Cubic Fr2PdH6 from first principles

The starting structure is a guess, made by putting other elements into another crystal's structure, with its cell estimated from like compounds, by learned potentials and a fit to DFT's volumes.

The geometry is from r2SCAN (our DFT code, 500 eV cutoff) under symmetry constraints. Single-point runs followed with the hybrid HSE06 (VASP). Values from PBEsol (our DFT code) and r2SCAN+SOC (our DFT code) follow a separate relaxation.

Computing times, on virtual CPUs of a shared AMD EPYC server
Method | k-points | One run
r2SCAN (our DFT code) | 5×5×5 | 22 s on 1 CPU
PBEsol (our DFT code) | 5×5×5 | 12 s on 1 CPU
TASK (VASP) | 5×5×5 | not given
r2SCAN+SOC (our DFT code) | 5×5×5 | 36 s on 1 CPU
RS-DDH (VASP) | 3×3×3 | not given
HSE06 (VASP) | 3×3×3 | not given
One run is the wall time to compute the 9-atom cell from scratch, at fixed geometry with those k-points, plus any analysis of its bands, orbitals and charges, which differs between methods. One run of RS-DDH (VASP) leaves out the run for its permittivity.

Band gap (eV): r2SCAN gives 3.76, HSE06 gives 4.40, PBEsol gives 3.35, r2SCAN+SOC gives 3.66
Formation energy (eV/atom): r2SCAN gives −0.256, PBEsol gives −0.245, r2SCAN+SOC gives −0.258
Volume per atom (Å³): r2SCAN gives 21.45, PBEsol gives 20.43, r2SCAN+SOC gives 21.34
Mean static permittivity: r2SCAN gives 5.7, PBEsol gives 6.2
Bulk modulus (GPa): PBEsol gives 13
Harmonic-mean electron mass (m_e): r2SCAN gives 1.054, PBEsol gives 1.186, r2SCAN+SOC gives 1.065
Harmonic-mean hole mass (m_e): r2SCAN gives 1.78, PBEsol gives 1.50, r2SCAN+SOC gives 1.40

In r2SCAN the gap is direct. The machine-learned potential PET-MAD-S 1.6 disagrees on the volume per atom, giving 23.66 Å³. The hybrid RS-DDH in the program VASP disagrees on the band gap, giving 5.81 eV.

At 0 K, r2SCAN finds no imaginary vibration at the zone centre.

{"space_group": "Fm-3m (No. 225)", "abc_angstrom": [9.175, 9.175, 9.175], "angles": [90, 90, 90], "sites": [["H", "24e", 0, 0, 0.1777], ["Pd", "4a", 0, 0, 0], ["Fr", "8c", 0.25, 0.25, 0.25]]}